Relaxed structures: P-4m2 InGaP2(100) [zincblende (110)] on P-3m1 CaMg2Sb2(0001)

4 cells of InGaP2(100) on 5 of CaMg2Sb2(0001), with [010] along [1-100]; the film is strained by +1.8% and +1.1% in the plane and −0.9% along its normal. The learned potential PET-MAD placed the film on the substrate, for up to three pairs of terminations. DFT then relaxed up to 6 Å on each side of the interface, with the rest of the substrate held and the rest of the film rigid, and the same atoms of each slab alone.

The interface (15 Ca, 24 Ga, 24 In, 30 Mg, 48 P and 30 Sb atoms), relaxed in r2SCAN+rVV10:
171
Lattice="0 8.0572 0 -11.6295 -4.0286 0 0 0 57.6" pbc="T T F"
Mg -9.306 -2.681 6.552
Mg -6.981 1.347 6.552
Mg -2.329 1.347 6.552
Mg -4.655 5.376 6.552
Mg -0.003 5.376 6.552
Sb -6.979 -1.34 7.146
Sb -9.305 2.689 7.146
Sb -4.653 2.689 7.146
Sb -0.001 2.689 7.146
Sb -2.327 6.717 7.146
Ca -11.626 -4.027 9.103
Ca -9.3 0.002 9.103
Ca -4.648 0.002 9.103
Ca -6.974 4.031 9.103
Ca -2.322 4.031 9.103
Sb -9.304 -2.686 10.929
Sb -6.978 1.343 10.929
Sb -2.326 1.343 10.929
Sb -4.652 5.371 10.929
Sb 0 5.371 10.929
Mg -6.978 -1.343 11.857
Mg -9.304 2.686 11.857
Mg -4.652 2.686 11.857
Mg 0 2.686 11.857
Mg -2.326 6.714 11.857
Mg -9.304 -2.686 13.835
Mg -6.978 1.343 13.835
Mg -2.326 1.343 13.835
Mg -4.652 5.371 13.835
Mg 0 5.371 13.835
Sb -6.978 -1.343 14.762
Sb -9.304 2.686 14.762
Sb -4.652 2.686 14.762
Sb 0 2.686 14.762
Sb -2.326 6.714 14.762
Ca -9.304 0 16.615
Ca -4.652 0 16.615
Ca 0 0 16.615
Ca -6.978 4.029 16.615
Ca -2.326 4.029 16.615
Sb -9.304 -2.686 18.467
Sb -6.978 1.343 18.467
Sb -2.326 1.343 18.467
Sb -4.652 5.371 18.467
Sb 0 5.371 18.467
Mg -6.978 -1.343 19.395
Mg -9.304 2.686 19.395
Mg -4.652 2.686 19.395
Mg 0 2.686 19.395
Mg -2.326 6.714 19.395
Mg -9.304 -2.686 21.373
Mg -6.978 1.343 21.373
Mg -2.326 1.343 21.373
Mg -4.652 5.371 21.373
Mg 0 5.371 21.373
Sb -11.605 -1.358 22.316
Sb -6.996 -1.329 22.278
Sb -9.31 2.682 22.322
Sb -4.653 2.665 22.298
Sb -2.321 6.732 22.275
Ca -4.691 0.011 24.079
Ca -6.995 4.015 24.095
Ca -2.272 4.004 24.075
Ca -9.279 0.032 24.218
Ca -0.018 -0.007 24.151
Sb -4.625 5.335 25.534
Sb -0.166 5.361 25.942
Sb -8.915 -2.578 26.08
Sb -2.183 1.42 26.179
Sb -7.111 1.321 26.358
Mg -2.5 6.715 26.618
Mg -9.653 2.854 26.782
Mg -4.747 2.866 26.828
Mg -11.307 -1.237 27.017
Mg -6.207 -1.251 27.201
In -8.596 -2.852 29.074
P -4.226 -0.889 29.051
In -8.349 1.096 29.082
In -2.614 1.12 29.061
P -10.051 -0.815 29.202
P -4.161 3.095 29.241
P -9.904 3.092 29.254
In -2.767 5.13 29.4
P -0.961 1.111 31.013
P -6.801 5.18 30.968
Ga -5.422 -0.912 31.128
P -6.754 1.083 31.054
Ga -11.263 3.137 31.136
Ga -5.52 3.144 31.136
P -0.967 5.17 31.12
Ga -11.284 -0.879 31.152
In -8.384 1.113 33.029
In -2.559 1.13 33.014
In -8.369 5.156 33.005
P -9.948 -0.898 33.104
P -4.12 -0.885 33.099
P -9.933 3.139 33.099
P -4.151 3.132 33.085
In -2.601 5.147 33.085
Ga -11.306 -0.893 35.038
Ga -5.491 -0.893 35.038
P -6.808 1.12 35.039
P -0.993 1.12 35.039
Ga -11.306 3.136 35.038
Ga -5.491 3.136 35.038
P -6.808 5.149 35.039
P -0.993 5.149 35.039
In -8.403 -2.9 37.015
P -9.961 -0.883 37.013
P -4.147 -0.883 37.013
In -8.403 1.129 37.015
In -2.588 1.129 37.015
P -9.961 3.146 37.013
P -4.147 3.146 37.013
In -2.588 5.158 37.015
Ga -11.306 -0.893 38.988
Ga -5.491 -0.893 38.988
P -6.808 1.12 38.989
P -0.993 1.12 38.989
Ga -11.306 3.136 38.988
Ga -5.491 3.136 38.988
P -6.808 5.149 38.989
P -0.993 5.149 38.989
In -8.403 -2.9 40.965
P -9.961 -0.883 40.964
P -4.147 -0.883 40.964
In -8.403 1.129 40.965
In -2.588 1.129 40.965
P -9.961 3.146 40.964
P -4.147 3.146 40.964
In -2.588 5.158 40.965
Ga -11.306 -0.893 42.939
Ga -5.491 -0.893 42.939
P -6.808 1.12 42.94
P -0.993 1.12 42.94
Ga -11.306 3.136 42.939
Ga -5.491 3.136 42.939
P -6.808 5.149 42.94
P -0.993 5.149 42.94
In -8.403 -2.9 44.916
P -9.961 -0.883 44.914
P -4.147 -0.883 44.914
In -8.403 1.129 44.916
In -2.588 1.129 44.916
P -9.961 3.146 44.914
P -4.147 3.146 44.914
In -2.588 5.158 44.916
Ga -11.326 -0.882 46.855
Ga -5.511 -0.882 46.855
P -6.838 1.132 46.919
P -1.023 1.132 46.919
Ga -11.326 3.147 46.855
Ga -5.511 3.147 46.855
P -6.838 5.161 46.919
P -1.023 5.161 46.919
P -9.944 -0.883 48.815
P -4.129 -0.883 48.815
P -9.944 3.146 48.815
P -4.129 3.146 48.815
In -8.395 -2.897 48.977
In -8.395 1.132 48.977
In -2.58 1.131 48.977
In -2.58 5.16 48.977
Ga -5.856 -0.884 50.393
Ga -5.856 3.144 50.393
Ga -0.041 3.144 50.393
Ga -0.041 7.173 50.393
P -6.906 1.129 51.074
P -1.091 1.128 51.074
P -6.906 5.157 51.074
P -1.091 5.157 51.074

The strained slab of P-4m2 InGaP2(100) [zincblende (110)] alone (24 Ga, 24 In and 48 P atoms), relaxed in r2SCAN+rVV10:
96
Lattice="0 8.0572 0 -11.6295 -4.0286 0 0 0 35.84" pbc="T T F"
P -10.138 -0.895 6.87
P -4.324 -0.895 6.87
P -10.138 3.134 6.87
P -4.324 3.134 6.87
In -8.79 -2.909 7.425
In -8.79 1.12 7.425
In -2.975 1.12 7.425
In -2.975 5.148 7.425
Ga -11.295 -0.894 8.937
Ga -5.48 -0.894 8.937
Ga -11.295 3.134 8.937
Ga -5.48 3.134 8.937
P -6.807 1.12 8.958
P -0.992 1.12 8.958
P -6.807 5.149 8.958
P -0.992 5.149 8.958
In -8.404 -2.908 10.975
P -9.976 -0.894 10.959
P -4.161 -0.893 10.959
In -8.404 1.121 10.975
In -2.59 1.121 10.974
P -9.976 3.135 10.959
P -4.161 3.135 10.959
In -2.59 5.149 10.974
Ga -11.302 -0.895 12.938
Ga -5.487 -0.895 12.938
P -6.803 1.118 12.939
P -0.989 1.118 12.939
Ga -11.302 3.133 12.938
Ga -5.487 3.133 12.938
P -6.803 5.146 12.939
P -0.989 5.146 12.939
In -8.398 -2.902 14.914
P -9.957 -0.885 14.913
P -4.142 -0.885 14.913
In -8.398 1.127 14.914
In -2.584 1.127 14.914
P -9.957 3.143 14.913
P -4.142 3.143 14.913
In -2.584 5.155 14.914
Ga -11.302 -0.895 16.888
Ga -5.487 -0.895 16.888
P -6.803 1.118 16.889
P -0.989 1.118 16.889
Ga -11.302 3.133 16.888
Ga -5.487 3.133 16.888
P -6.803 5.146 16.889
P -0.989 5.146 16.889
In -8.398 -2.902 18.865
P -9.957 -0.885 18.863
P -4.142 -0.885 18.863
In -8.398 1.127 18.865
In -2.584 1.127 18.865
P -9.957 3.143 18.863
P -4.142 3.143 18.863
In -2.584 5.155 18.865
Ga -11.302 -0.895 20.838
Ga -5.487 -0.895 20.838
P -6.803 1.118 20.84
P -0.989 1.118 20.84
Ga -11.302 3.133 20.838
Ga -5.487 3.133 20.838
P -6.803 5.146 20.84
P -0.989 5.146 20.84
In -8.398 -2.902 22.815
P -9.957 -0.885 22.814
P -4.142 -0.885 22.814
In -8.398 1.127 22.815
In -2.584 1.127 22.815
P -9.957 3.143 22.814
P -4.142 3.143 22.814
In -2.584 5.155 22.815
Ga -11.321 -0.884 24.755
Ga -5.507 -0.884 24.755
P -6.833 1.13 24.819
P -1.019 1.13 24.819
Ga -11.321 3.144 24.755
Ga -5.507 3.144 24.755
P -6.833 5.158 24.819
P -1.019 5.158 24.819
P -9.939 -0.885 26.715
P -4.124 -0.885 26.715
P -9.939 3.144 26.715
P -4.124 3.144 26.715
In -8.39 -2.899 26.877
In -8.39 1.129 26.877
In -2.575 1.129 26.877
In -2.575 5.158 26.877
Ga -5.851 -0.887 28.293
Ga -5.851 3.142 28.293
Ga -0.037 3.142 28.293
Ga -0.037 7.17 28.293
P -6.901 1.126 28.973
P -1.087 1.126 28.973
P -6.901 5.155 28.973
P -1.087 5.155 28.973

The interface (15 Ca, 24 Ga, 24 In, 30 Mg, 48 P and 30 Sb atoms), relaxed in r2SCAN+rVV10:
171
Lattice="0 8.0572 0 -11.6295 -4.0286 0 0 0 57.6" pbc="T T F"
Mg -9.306 -2.681 6.626
Mg -6.981 1.347 6.626
Mg -2.329 1.347 6.626
Mg -4.655 5.376 6.626
Mg -0.003 5.376 6.626
Sb -6.979 -1.34 7.221
Sb -9.305 2.689 7.221
Sb -4.653 2.689 7.221
Sb -0.001 2.689 7.221
Sb -2.327 6.717 7.221
Ca -11.626 -4.027 9.177
Ca -9.3 0.002 9.177
Ca -4.648 0.002 9.177
Ca -6.974 4.031 9.177
Ca -2.322 4.031 9.177
Sb -9.304 -2.686 11.004
Sb -6.978 1.343 11.004
Sb -2.326 1.343 11.004
Sb -4.652 5.371 11.004
Sb 0 5.371 11.004
Mg -6.978 -1.343 11.931
Mg -9.304 2.686 11.931
Mg -4.652 2.686 11.931
Mg 0 2.686 11.931
Mg -2.326 6.714 11.931
Mg -9.304 -2.686 13.909
Mg -6.978 1.343 13.909
Mg -2.326 1.343 13.909
Mg -4.652 5.371 13.909
Mg 0 5.371 13.909
Sb -6.978 -1.343 14.837
Sb -9.304 2.686 14.837
Sb -4.652 2.686 14.837
Sb 0 2.686 14.837
Sb -2.326 6.714 14.837
Ca -9.304 0 16.689
Ca -4.652 0 16.689
Ca 0 0 16.689
Ca -6.978 4.029 16.689
Ca -2.326 4.029 16.689
Sb -9.304 -2.686 18.542
Sb -6.978 1.343 18.542
Sb -2.326 1.343 18.542
Sb -4.652 5.371 18.542
Sb 0 5.371 18.542
Mg -6.978 -1.343 19.469
Mg -9.304 2.686 19.469
Mg -4.652 2.686 19.469
Mg 0 2.686 19.469
Mg -2.326 6.714 19.469
Mg -9.304 -2.686 21.447
Mg -6.978 1.343 21.447
Mg -2.326 1.343 21.447
Mg -4.652 5.371 21.447
Mg 0 5.371 21.447
Sb 0.001 2.704 22.342
Sb -6.984 -1.343 22.398
Sb -9.279 2.667 22.391
Sb -4.669 2.705 22.355
Sb -2.331 6.688 22.374
Ca -11.581 3.983 24.142
Ca -9.36 0.001 24.215
Ca -4.68 -0.001 24.156
Ca -2.34 4.04 24.152
Ca -6.93 4.057 24.295
Sb -2.3 1.314 25.545
Sb -9.451 -2.68 25.883
Sb -6.574 1.449 26.196
Sb -11.513 1.383 26.423
Sb -4.821 5.324 26.611
Mg -7.273 -1.22 26.702
Mg -0.163 2.607 26.76
Mg -2.453 6.911 26.808
Mg -9.023 2.832 26.979
Mg -3.98 2.693 27.205
P -1.87 3.147 28.977
P -7.625 -0.851 29.127
Ga -6.526 1.241 29.099
P -7.71 3.297 29.095
Ga -0.535 5.219 29.137
Ga -6.263 5.239 29.165
P -1.827 7.229 29.178
Ga -0.776 1.171 29.645
P -4.972 1.222 31.013
In -9.184 -0.823 31.082
In -3.461 -0.806 31.104
P -10.742 1.177 31.067
In -9.193 3.206 31.098
In -3.358 3.174 31.111
P -4.906 5.18 31.114
P -10.733 -2.83 31.229
Ga -6.275 1.191 33.046
P -7.595 -0.828 33.07
Ga -0.509 1.181 33.146
P -7.606 3.194 33.084
P -1.778 3.209 33.085
Ga -6.287 5.204 33.076
Ga -0.459 5.227 33.056
P -1.814 7.228 33.064
P -10.752 -2.841 35.055
In -9.193 -0.829 35.057
In -3.378 -0.829 35.057
P -10.752 1.187 35.055
P -4.937 1.187 35.055
In -9.193 3.199 35.057
In -3.378 3.199 35.057
P -4.937 5.216 35.055
P -7.598 -0.838 37.031
Ga -6.282 1.177 37.03
Ga -0.467 1.177 37.03
P -7.598 3.19 37.031
P -1.784 3.19 37.031
Ga -6.282 5.206 37.03
Ga -0.467 5.206 37.03
P -1.784 7.219 37.031
P -10.752 -2.841 39.005
In -9.193 -0.829 39.007
In -3.378 -0.829 39.007
P -10.752 1.187 39.005
P -4.937 1.187 39.005
In -9.193 3.199 39.007
In -3.378 3.199 39.007
P -4.937 5.216 39.005
P -7.598 -0.838 40.982
Ga -6.282 1.177 40.98
Ga -0.467 1.177 40.98
P -7.598 3.19 40.982
P -1.784 3.19 40.982
Ga -6.282 5.206 40.98
Ga -0.467 5.206 40.98
P -1.784 7.219 40.982
P -10.752 -2.841 42.956
In -9.193 -0.829 42.957
In -3.378 -0.829 42.957
P -10.752 1.187 42.956
P -4.937 1.187 42.956
In -9.193 3.199 42.957
In -3.378 3.199 42.957
P -4.937 5.216 42.956
P -7.598 -0.838 44.932
Ga -6.282 1.177 44.931
Ga -0.467 1.177 44.931
P -7.598 3.19 44.932
P -1.784 3.19 44.932
Ga -6.282 5.206 44.931
Ga -0.467 5.206 44.931
P -1.784 7.219 44.932
P -10.779 -2.848 46.912
In -9.203 -0.834 46.884
In -3.389 -0.834 46.884
P -10.779 1.18 46.912
P -4.964 1.18 46.912
In -9.203 3.194 46.884
In -3.389 3.194 46.884
P -4.964 5.209 46.912
P -7.613 -0.836 48.908
Ga -6.293 1.179 48.926
Ga -0.478 1.179 48.926
P -7.613 3.193 48.908
P -1.799 3.193 48.908
Ga -6.293 5.207 48.926
Ga -0.478 5.207 48.926
P -1.799 7.221 48.908
In -9.594 -0.836 50.442
In -3.779 -0.836 50.442
In -9.594 3.193 50.442
In -3.779 3.193 50.442
P -10.939 -2.851 51.002
P -10.939 1.178 51.002
P -5.124 1.178 51.002
P -5.124 5.207 51.002

The strained slab of P-4m2 InGaP2(100) [zincblende (110)] alone (24 Ga, 24 In and 48 P atoms), relaxed in r2SCAN+rVV10:
96
Lattice="0 8.0572 0 -11.6295 -4.0286 0 0 0 35.84" pbc="T T F"
P -7.702 -0.831 6.856
P -7.703 3.198 6.856
P -1.887 3.198 6.856
P -1.887 7.227 6.856
Ga -6.67 1.184 7.558
Ga -0.855 1.184 7.558
Ga -6.67 5.212 7.558
Ga -0.855 5.212 7.559
In -9.187 -0.83 8.953
In -3.372 -0.83 8.953
In -9.187 3.199 8.953
In -3.373 3.199 8.953
P -10.738 -2.844 9.122
P -10.738 1.184 9.122
P -4.923 1.184 9.122
P -4.923 5.213 9.122
P -7.635 -0.83 11.017
P -7.635 3.199 11.017
P -1.82 3.199 11.016
P -1.82 7.227 11.017
Ga -6.307 1.184 11.082
Ga -0.492 1.184 11.082
Ga -6.307 5.213 11.082
Ga -0.492 5.213 11.083
P -10.76 -2.843 13.025
In -9.201 -0.831 13.027
In -3.387 -0.831 13.027
P -10.76 1.185 13.025
P -4.945 1.185 13.025
In -9.201 3.197 13.027
In -3.387 3.197 13.027
P -4.945 5.214 13.025
P -7.606 -0.84 15.002
Ga -6.29 1.175 15.001
Ga -0.475 1.176 15.001
P -7.606 3.188 15.002
P -1.792 3.188 15.002
Ga -6.29 5.204 15.001
Ga -0.475 5.204 15.001
P -1.792 7.217 15.002
P -10.76 -2.843 16.976
In -9.201 -0.831 16.977
In -3.387 -0.831 16.977
P -10.76 1.185 16.976
P -4.945 1.185 16.976
In -9.201 3.197 16.977
In -3.387 3.197 16.977
P -4.945 5.214 16.976
P -7.606 -0.84 18.952
Ga -6.29 1.175 18.951
Ga -0.475 1.176 18.951
P -7.606 3.188 18.952
P -1.792 3.188 18.952
Ga -6.29 5.204 18.951
Ga -0.475 5.204 18.951
P -1.792 7.217 18.952
P -10.76 -2.843 20.926
In -9.201 -0.831 20.928
In -3.387 -0.831 20.928
P -10.76 1.185 20.926
P -4.945 1.185 20.926
In -9.201 3.197 20.928
In -3.387 3.197 20.928
P -4.945 5.214 20.926
P -7.606 -0.84 22.903
Ga -6.29 1.175 22.901
Ga -0.475 1.176 22.901
P -7.606 3.188 22.903
P -1.792 3.188 22.903
Ga -6.29 5.204 22.901
Ga -0.475 5.204 22.901
P -1.792 7.217 22.903
P -10.787 -2.85 24.883
In -9.211 -0.836 24.854
In -3.397 -0.836 24.854
P -10.787 1.178 24.883
P -4.972 1.178 24.883
In -9.211 3.193 24.854
In -3.397 3.193 24.854
P -4.972 5.207 24.883
P -7.622 -0.838 26.879
Ga -6.301 1.177 26.896
Ga -0.487 1.177 26.896
P -7.622 3.191 26.879
P -1.807 3.191 26.879
Ga -6.301 5.205 26.896
Ga -0.487 5.205 26.896
P -1.807 7.219 26.879
In -9.602 -0.837 28.413
In -3.788 -0.837 28.413
In -9.602 3.191 28.413
In -3.788 3.191 28.413
P -10.947 -2.853 28.972
P -10.947 1.176 28.972
P -5.132 1.176 28.972
P -5.132 5.205 28.972
